Relaxed surfaces of CdBi2S2Se2 (R-3m)

Miller indices refer to the conventional cell with roughly a = 4.1 Å, c = 38.2 Å. A slab's termination, or an adsorbate's site, needn't be the most stable one. Unless it was free, the lattice is the bulk crystal's, which may come from another functional.

A (0001) slab (2 Bi, 1 Cd, 2 S and 2 Se atoms), relaxed in r2SCAN+D4:
7
Lattice="4.0413 0 0 -2.0207 3.4999 0 0 0 24.2839" pbc="T T F"
Se 0 0 7.226
Bi 0 2.333 8.817
S 2.021 1.167 10.692
Cd 0 0 12.142
S 0 2.333 13.591
Bi 2.021 1.167 15.467
Se 0 0 17.058
